Relaxed surfaces of Mg2RuO4 (P4122)

Miller indices refer to the conventional cell with roughly a = 6.1 Å, c = 8.5 Å. A slab's termination, or an adsorbate's site, needn't be the most stable one. Unless it was free, the lattice is the bulk crystal's, which may come from another functional.

A (001) slab (32 Mg, 64 O and 16 Ru atoms), relaxed in r2SCAN:
112
Lattice="8.4939 0 0 0 8.4939 0 0 0 31.2113" pbc="T T F"
Mg 2.829 7.615 8.043
O 1.122 3.387 8.146
O 5.082 7.579 8.119
O 7.149 0.887 8.246
O 3.138 1.095 8.245
O 2.986 5.406 8.209
O 0.903 7.215 8.225
O 5.112 2.889 8.277
Mg 3.118 3.273 8.318
Mg 7.286 7.405 8.344
Ru 5.244 1.041 8.386
Ru 0.967 5.245 8.404
O 7.448 5.366 8.396
Mg 8.488 2.069 9.134
Mg 4.442 6.155 9.343
O 3.121 7.482 10.242
Ru 3.172 1.039 10.313
O 5.202 1.067 10.319
O 3.289 3.027 10.322
O 1.064 5.385 10.318
O 7.48 7.271 10.333
O 1.223 1.013 10.351
Mg 5.353 3.173 10.368
O 7.421 3.163 10.413
Ru 7.487 5.23 10.36
Mg 0.977 7.471 10.381
O 5.501 5.138 10.483
Mg 6.473 0 11.439
Mg 2.228 4.236 11.433
O 3.145 0.995 12.366
Mg 1.061 1.083 12.44
O 5.516 3.236 12.437
Ru 7.471 3.2 12.447
O 7.431 5.246 12.384
O 1.216 7.536 12.386
Ru 3.215 7.473 12.385
O 7.532 1.209 12.529
O 0.993 3.167 12.511
Mg 5.349 5.314 12.488
O 3.28 5.516 12.476
O 5.26 7.41 12.527
Mg 4.234 2.19 13.507
Mg 0.004 6.457 13.492
O 3.27 7.433 14.434
O 0.988 1.27 14.519
O 7.485 3.169 14.495
Mg 3.181 5.326 14.534
O 5.217 5.48 14.529
O 5.34 1.016 14.621
Mg 7.42 1.091 14.571
Ru 1.023 3.222 14.559
O 3.023 3.293 14.589
O 1.08 5.245 14.611
Ru 5.286 7.478 14.556
O 7.226 7.506 14.601
Mg 6.299 4.25 15.62
Mg 2.052 8.491 15.592
O 7.27 0.954 16.623
O 1.093 3.231 16.591
Mg 3.173 3.156 16.641
O 2.979 5.235 16.611
O 5.326 7.495 16.601
Ru 5.27 1.025 16.652
O 3.238 1.078 16.717
O 5.234 2.977 16.693
Ru 1.039 5.262 16.656
O 0.97 7.261 16.682
Mg 7.427 7.414 16.677
O 7.517 5.308 16.777
Mg 8.48 2.056 17.705
Mg 4.25 6.284 17.72
O 5.239 1.08 18.701
O 3.285 3.038 18.683
O 1.013 5.331 18.684
O 7.527 7.224 18.736
Mg 1.102 7.426 18.724
O 1.268 1.011 18.775
Ru 3.223 1.047 18.765
Mg 5.308 3.164 18.772
O 7.392 3.251 18.846
O 5.462 5.204 18.825
Ru 7.462 5.268 18.827
O 3.184 7.494 18.827
Mg 6.474 0.01 19.779
Mg 2.226 4.247 19.773
O 1.253 7.602 20.728
Mg 1.106 1.073 20.844
O 3.174 1.083 20.799
Mg 5.223 5.269 20.831
O 7.535 1.22 20.889
O 0.955 3.18 20.893
O 5.469 3.233 20.861
Ru 7.418 3.207 20.899
O 3.233 5.469 20.879
O 5.311 7.355 20.894
Ru 3.239 7.51 20.852
O 7.367 5.259 20.97
Mg 0.194 6.586 21.869
Mg 4.24 2.178 22.078
Ru 0.996 3.205 22.826
O 3.2 7.375 22.816
Ru 5.213 7.495 22.808
Mg 7.364 0.974 22.894
O 0.864 1.357 22.935
Mg 3.038 5.335 22.867
O 7.385 3.151 22.967
O 2.902 3.359 22.966
O 5.149 5.525 22.987
O 7.232 7.335 23.003
O 5.368 0.86 23.066
O 0.834 5.162 23.093
Mg 7.075 5.125 23.168

A (001) slab (32 Mg, 64 O and 16 Ru atoms), relaxed in r2SCAN with the first 52 atoms held:
112
Lattice="8.4939 0 0 0 8.4939 0 0 0 30.2202" pbc="T T F"
O 3.173 1.016 12.399
O 5.508 3.286 12.418
O 7.42 5.263 12.399
O 1.261 7.533 12.418
Mg 1.085 1.085 12.457
O 7.533 1.261 12.496
O 1.016 3.173 12.516
Ru 7.485 3.238 12.457
Mg 5.332 5.332 12.457
O 3.286 5.508 12.496
O 5.263 7.42 12.516
Ru 3.238 7.485 12.457
Mg 4.247 2.23 13.507
Mg 0 6.477 13.507
O 0.961 1.261 14.517
O 7.478 3.173 14.498
O 5.208 5.508 14.517
O 3.231 7.42 14.498
O 5.321 1.016 14.615
Mg 7.409 1.085 14.556
Ru 1.009 3.238 14.556
O 2.986 3.286 14.595
O 1.074 5.263 14.615
Mg 3.162 5.332 14.556
Ru 5.256 7.485 14.556
O 7.233 7.533 14.595
Mg 2.017 0 15.606
Mg 6.264 4.247 15.606
O 7.233 0.961 16.616
O 1.074 3.231 16.597
O 2.986 5.208 16.616
O 5.321 7.478 16.597
Ru 5.256 1.009 16.655
O 3.231 1.074 16.713
O 5.208 2.986 16.694
Mg 3.162 3.162 16.655
Ru 1.009 5.256 16.655
O 7.478 5.321 16.713
O 0.961 7.233 16.694
Mg 7.409 7.409 16.655
Mg 0 2.017 17.705
Mg 4.247 6.264 17.705
O 5.263 1.074 18.696
O 3.286 2.986 18.715
O 1.016 5.321 18.696
O 7.533 7.233 18.715
O 1.261 0.961 18.793
Ru 3.238 1.009 18.754
Mg 5.332 3.162 18.754
O 5.508 5.208 18.793
Ru 7.485 5.256 18.754
Mg 1.085 7.409 18.754
O 0.809 3.375 8.143
Mg 7.003 3.418 8.104
O 5.056 7.622 8.143
Mg 2.756 7.665 8.104
O 3.048 1.15 8.234
O 7.122 1.175 8.236
O 2.875 5.422 8.236
O 7.295 5.397 8.234
O 5.072 3.068 8.278
Mg 2.975 3.314 8.346
O 0.825 7.314 8.278
Mg 7.222 7.561 8.346
Ru 5.099 1.085 8.48
Ru 0.852 5.332 8.48
Mg 0.148 1.915 9.327
Mg 4.395 6.162 9.327
Ru 3.255 1.053 10.347
O 3.236 3.074 10.328
O 7.381 3.227 10.285
Ru 7.502 5.299 10.347
O 7.483 7.321 10.328
O 3.134 7.474 10.285
O 5.279 1.153 10.374
Mg 5.258 3.23 10.435
O 1.032 5.4 10.374
Mg 1.011 7.477 10.435
O 1.283 0.955 10.459
O 5.53 5.202 10.459
Mg 6.47 0.015 11.475
Mg 2.223 4.262 11.475
O 7.415 3.239 18.839
O 3.168 7.486 18.839
Mg 2.228 4.225 19.787
Mg 6.475 8.472 19.787
O 3.202 0.911 20.791
O 5.496 3.188 20.841
O 7.449 5.158 20.791
O 1.249 7.435 20.841
Mg 1.106 0.967 20.899
O 7.556 1.207 20.855
O 1.023 3.086 20.87
Ru 7.455 3.15 20.919
Mg 5.353 5.214 20.899
O 3.309 5.454 20.855
O 5.27 7.333 20.87
Ru 3.209 7.396 20.919
Mg 4.291 2.1 22.072
Mg 0.044 6.347 22.072
O 7.508 3.079 22.845
Ru 1.083 3.187 22.791
O 3.261 7.326 22.845
Ru 5.33 7.434 22.791
Mg 7.394 1.01 22.929
O 0.915 1.318 22.912
O 2.994 3.269 22.928
Mg 3.147 5.257 22.929
O 5.162 5.565 22.912
O 7.241 7.516 22.928
O 5.396 0.838 23.036
O 1.149 5.085 23.036

A (110) slab (32 Mg, 64 O and 16 Ru atoms), relaxed in r2SCAN:
112
Lattice="8.3956 0 0 0 8.4939 0 0 0 31.4079" pbc="T T F"
O 8.27 2.999 8.115
O 2.182 5.596 8.146
O 6.201 1.207 8.198
Mg 3.912 1.389 8.166
O 4.051 7.64 8.236
O 1.96 0.964 8.286
Ru 8.239 1.111 8.303
Ru 2.052 7.456 8.339
O 0.054 7.679 8.305
Mg 6.307 3.211 8.377
O 4.246 3.335 8.404
Mg 4.175 5.487 8.375
O 6.164 5.228 8.56
Mg 1.025 4.27 9.093
Mg 5.473 8.339 9.402
O 8.364 0.984 10.262
O 4.121 1.263 10.287
O 2.013 7.547 10.279
Mg 2.006 1.118 10.391
O 2.118 3.21 10.413
O 6.214 3.229 10.411
Ru 4.175 3.279 10.427
Ru 6.291 5.242 10.441
O 4.234 5.292 10.417
O 8.315 5.299 10.419
Mg 8.377 7.398 10.38
O 6.382 7.206 10.584
Mg 7.306 2.056 11.51
Mg 3.141 6.488 11.501
O 2.149 1.243 12.39
Ru 2.101 3.245 12.449
O 4.14 3.152 12.435
O 8.383 7.221 12.441
Mg 4.19 1.068 12.488
O 0.057 3.25 12.544
Ru 0.012 5.259 12.478
O 2.046 5.268 12.549
O 6.369 5.307 12.487
Mg 6.31 7.389 12.584
O 6.235 0.951 12.713
O 4.245 7.536 12.724
Mg 1.064 0.012 13.48
Mg 5.236 4.24 13.676
O 2.074 3.272 14.42
O 0.053 5.205 14.474
O 4.252 1.018 14.614
Mg 0.005 3.171 14.625
Mg 2.097 5.326 14.625
O 6.238 7.481 14.647
Ru 6.287 1.012 14.694
O 8.333 1.076 14.683
O 6.334 2.985 14.732
O 4.159 5.507 14.742
O 2.16 7.42 14.691
Ru 4.197 7.489 14.702
Mg 3.155 2.231 15.698
Mg 7.352 6.263 15.71
Ru 8.394 1.005 16.706
O 6.357 1.074 16.717
O 8.357 2.987 16.666
O 2.136 5.509 16.676
O 4.135 7.418 16.725
Ru 2.089 7.482 16.714
O 2.04 1.013 16.761
Mg 6.295 3.168 16.783
Mg 4.203 5.323 16.782
O 0.054 7.476 16.794
O 4.251 3.289 16.934
O 6.272 5.222 16.988
Mg 1.039 4.254 17.732
Mg 5.261 8.482 17.927
O 0.047 0.958 18.684
O 2.037 7.543 18.695
Mg 2.112 1.105 18.824
O 2.171 3.187 18.92
Ru 4.209 3.235 18.93
O 6.243 3.225 18.858
O 4.255 5.244 18.864
Mg 8.388 7.426 18.919
O 4.185 1.273 18.966
Ru 6.299 5.248 18.959
O 8.338 5.342 18.973
O 6.346 7.251 19.018
Mg 7.339 2.006 19.907
Mg 3.108 6.438 19.898
O 2.184 1.288 20.824
Mg 4.179 1.096 21.028
O 0.036 3.202 20.991
O 4.118 3.194 20.989
Ru 2.093 3.252 20.967
Ru 8.373 5.215 20.98
O 2.016 5.264 20.997
O 6.316 5.284 20.995
Mg 6.204 7.376 21.017
O 6.211 0.947 21.129
O 8.318 7.231 21.121
O 4.166 7.51 21.145
Mg 1.275 0.155 22.006
Mg 5.223 4.224 22.315
O 1.966 3.266 22.848
Mg 8.373 3.007 23.033
O 0.048 5.159 23.004
Mg 2.109 5.283 23.03
O 4.252 0.815 23.103
Ru 6.25 1.037 23.069
Ru 4.042 7.383 23.105
O 6.158 7.53 23.122
O 8.249 0.854 23.172
Mg 8.11 7.105 23.241
O 2.004 7.286 23.209
O 6.38 2.898 23.262
O 4.072 5.495 23.293

A (112) slab (32 Mg, 64 O and 16 Ru atoms), relaxed in r2SCAN:
112
Lattice="8.4939 0 0 0 11.9429 0 0 0 26.6969" pbc="T T F"
O 5.738 8.388 7.372
O 0.989 8.266 7.464
Mg 3.059 11.478 7.648
O 4.772 0.362 7.682
Ru 7.513 8.468 7.701
O 1.011 11.34 7.675
O 7.687 6.827 8.742
Mg 4.263 1.958 8.833
Mg 4.235 8.256 8.754
Ru 0.93 9.689 8.764
O 2.974 9.809 8.756
Mg 6.002 11.341 8.768
O 7.353 0.758 8.925
O 7.823 3.508 8.888
O 3.203 3.733 8.921
O 3.221 6.598 8.936
Mg 1.252 6.867 9.001
O 7.376 9.814 9.027
Mg 6.802 5.118 9.077
Ru 0.755 0.77 9.154
O 2.704 0.775 9.16
Mg 1.262 3.651 9.205
Ru 3.326 5.202 10.229
O 1.275 5.293 10.228
Ru 7.52 2.088 10.328
O 5.338 5.182 10.335
O 0.936 8.335 10.288
O 1.035 11.102 10.256
O 5.51 2.136 10.388
O 5.359 8.171 10.41
Mg 3.101 11.12 10.425
O 0.995 2.188 10.518
Mg 7.435 8.211 10.463
O 5.158 10.996 10.543
O 3.304 3.85 11.698
Mg 5.327 0.655 11.835
Mg 5.345 3.649 11.779
O 7.428 3.561 11.756
Mg 0.044 5.2 11.809
O 3.282 6.591 11.788
Ru 5.281 6.666 11.783
O 7.265 6.709 11.806
O 7.391 0.719 11.855
Mg 2.319 2.166 11.945
Mg 2.039 8.116 11.901
Ru 5.248 9.588 11.885
O 3.212 9.669 11.91
Mg 8.488 11.037 11.949
O 3.289 0.479 12.013
O 7.236 9.53 11.984
O 5.236 5.219 13.141
O 5.507 2.184 13.226
Ru 7.479 2.163 13.276
Mg 3.185 5.141 13.291
O 5.335 8.084 13.253
O 5.245 11.052 13.296
O 0.998 2.155 13.403
O 1.088 5.124 13.446
Mg 7.432 8.067 13.408
Ru 3.232 11.045 13.424
O 1.26 11.024 13.474
O 0.989 7.989 13.558
O 7.536 0.785 14.686
O 2.99 3.677 14.715
O 3.144 0.546 14.844
Mg 4.241 2.171 14.75
O 7.459 3.538 14.789
Ru 1.001 3.62 14.814
Mg 6.286 5.092 14.799
Mg 6.566 11.041 14.754
Mg 1.08 0.61 14.864
Ru 1.034 6.542 14.916
O 3.018 6.499 14.893
O 7.529 6.617 14.911
Mg 4.291 8.008 14.89
Mg 1.098 9.558 14.921
O 3.181 9.647 14.943
O 7.55 9.358 15.001
O 0.911 2.211 16.156
Mg 3.188 4.996 16.236
O 5.242 11.02 16.182
Mg 7.347 2.087 16.274
O 1.113 5.037 16.289
O 1.263 11.071 16.311
O 5.282 2.105 16.443
O 5.183 4.872 16.411
O 1.091 8.025 16.364
Ru 3.273 11.12 16.371
O 5.521 7.914 16.472
Ru 7.573 8.005 16.47
Ru 5.002 0.494 17.545
O 6.951 0.49 17.539
Mg 5.509 9.557 17.494
Mg 2.555 8.089 17.622
O 3.129 3.393 17.672
Mg 5.499 6.341 17.698
O 3.106 0.506 17.774
O 7.468 6.609 17.763
O 7.45 9.474 17.779
O 3.576 9.699 17.811
Mg 1.756 1.866 17.931
O 7.221 3.399 17.943
Ru 5.177 3.519 17.935
Mg 8.482 4.951 17.945
Mg 0.016 11.25 17.866
O 3.44 6.381 17.957
O 0.525 0.903 19.017
O 5.258 1.868 19.024
Ru 3.266 4.74 18.998
Mg 7.306 1.729 19.051
O 5.236 4.941 19.235
O 1.491 4.819 19.327

A (111) slab (48 Mg, 96 O and 24 Ru atoms), relaxed in r2SCAN:
168
Lattice="8.4939 0 0 0 18.8174 0 0 0 27.0563" pbc="T T F"
O 7.535 15.804 7.315
Mg 0.81 16.197 7.738
Mg 6.783 14.245 8.032
O 3.107 13.431 8.1
O 4.979 8.787 8.232
O 7.753 3.177 8.346
Mg 3.177 8.18 8.424
O 7.834 12.656 8.38
Mg 7.152 17.436 8.411
O 0.665 18.017 8.358
O 1.105 8.169 8.53
Mg 1.231 13.092 8.631
O 5.151 17.485 8.624
Mg 0.097 1.367 8.891
Mg 4.664 10.557 8.921
Ru 7.313 4.707 9.133
O 5.61 5.23 9.071
O 1.289 14.979 9.201
O 3.125 0.434 9.277
O 0.801 5.234 9.256
O 7.45 9.847 9.31
O 2.844 9.967 9.309
Ru 3.406 14.757 9.339
O 7.015 0.387 9.441
Ru 0.892 9.981 9.434
O 5.379 14.508 9.351
Ru 5.048 0.498 9.52
Mg 6.279 8.21 9.523
Mg 1.905 17.85 9.855
O 7.504 6.75 10.022
O 3.05 7.072 10.04
Ru 0.985 6.944 10.062
Ru 7.637 11.602 10.099
O 5.24 2.303 10.206
O 5.6 11.659 10.203
O 1.142 11.823 10.162
Ru 5.164 16.325 10.245
O 7.141 16.44 10.241
O 1.271 2.148 10.267
Ru 3.299 2.079 10.265
O 3.2 16.427 10.4
Mg 4.213 5.567 10.481
Mg 8.472 15.074 10.753
Mg 1.095 4.103 11.009
O 7.552 4.175 10.996
O 1.084 8.842 10.998
O 3.31 13.752 11.019
O 3.168 3.998 11.096
Mg 3.169 8.854 11.132
O 7.507 13.361 11.122
Mg 5.402 13.501 11.15
O 5.237 18.166 11.109
O 5.262 8.785 11.239
Mg 7.347 18.218 11.236
O 0.887 18.192 11.449
Mg 6.478 2.689 11.643
Mg 2.3 12.178 11.705
O 0.981 6.061 11.825
Mg 7.416 6.017 11.948
O 5.323 6.037 12.049
Mg 5.42 10.708 12.047
O 7.5 10.86 12.012
O 5.214 15.383 12.032
Mg 1.032 1.3 12.128
O 3.136 1.365 12.101
O 3.358 10.619 12.187
O 7.472 1.148 12.327
O 1.079 15.43 12.325
Mg 3.184 15.422 12.254
Mg 0.035 9.298 12.627
Mg 4.224 18.646 12.749
O 1.217 3.201 12.88
Ru 3.209 3.207 12.953
O 7.288 7.812 13.001
Ru 5.282 7.869 12.953
O 3.243 7.962 12.968
O 5.566 12.573 12.975
O 5.239 3.19 13.064
Ru 7.535 12.603 13.065
O 1.06 12.645 13.17
O 2.958 17.234 13.242
Ru 0.992 17.279 13.212
O 7.459 17.338 13.158
Mg 2.022 6.504 13.428
Mg 6.268 15.84 13.628
Ru 5.239 5.065 13.844
O 7.205 5.11 13.814
O 3.213 5.005 13.898
O 5.307 9.698 13.886
O 0.993 0.336 13.992
Ru 3.288 9.74 13.991
Ru 7.456 0.32 14.103
O 1.319 9.771 14.082
O 7.49 14.381 14.088
Ru 1.035 14.475 14.103
O 3.041 14.531 14.055
O 5.464 0.326 14.176
Mg 8.471 3.697 14.307
Mg 4.282 13.046 14.429
O 3.225 2.378 14.73
O 5.326 6.914 14.731
Mg 7.431 6.922 14.802
Mg 5.279 2.226 14.929
O 7.605 11.725 14.87
O 7.383 2.161 14.955
O 0.967 6.961 15.024
O 3.253 11.484 15.044
Mg 1.174 11.635 15.009
O 1.076 16.307 15.007
Mg 3.169 16.327 15.108
O 5.228 16.283 15.231
Mg 2.232 0.838 15.414
Mg 6.547 10.166 15.352
O 5.134 4.152 15.607
Mg 3.1 4.125 15.82
O 1.015 13.559 15.817
O 0.99 4.177 15.947
Mg 1.155 8.842 15.907
O 3.26 8.983 15.934
Mg 7.416 13.49 15.924
O 7.557 8.592 16.038
Mg 5.342 18.241 16.048
O 7.415 18.346 15.961
O 5.331 13.502 16.059
O 3.305 18.169 16.06
Mg 4.225 7.269 16.303
Mg 8.46 16.776 16.575
O 7.447 5.917 16.656
O 5.518 1.378 16.79
Ru 7.546 1.447 16.791
O 2.895 5.904 16.816
Ru 0.917 6.019 16.811
O 0.992 1.223 16.851
O 5.389 10.521 16.894
O 1.353 10.685 16.853
Ru 3.39 10.741 16.957
O 7.297 15.271 17.016
Ru 5.232 15.4 16.995
O 3.257 15.594 17.034
Mg 6.152 4.494 17.201
Ru 0.8 3.028 17.536
Mg 2.032 14.133 17.533
O 2.767 3.139 17.615
Ru 5.139 12.362 17.622
Ru 7.653 7.586 17.718
O 1.132 7.835 17.705
O 7.091 12.377 17.747
O 3.203 12.496 17.746
O 7.372 3.092 17.78
O 5.049 17.11 17.8
O 5.536 7.364 17.856
Ru 3.066 17.637 17.923
O 1.363 17.115 17.985
Mg 0.417 11.787 18.135
Mg 4.345 2.162 18.166
O 0.904 4.859 18.432
Mg 5.478 9.251 18.425
O 5.352 14.175 18.526
Mg 2.904 4.907 18.645
Mg 7.424 14.164 18.633
O 3.507 0.349 18.71
O 4.912 4.325 18.698
O 3.587 9.687 18.676
O 0.732 13.557 18.824
Mg 2.536 8.098 19.024
O 7.353 8.912 18.956
Mg 5.056 6.145 19.318
O 3.288 6.538 19.742
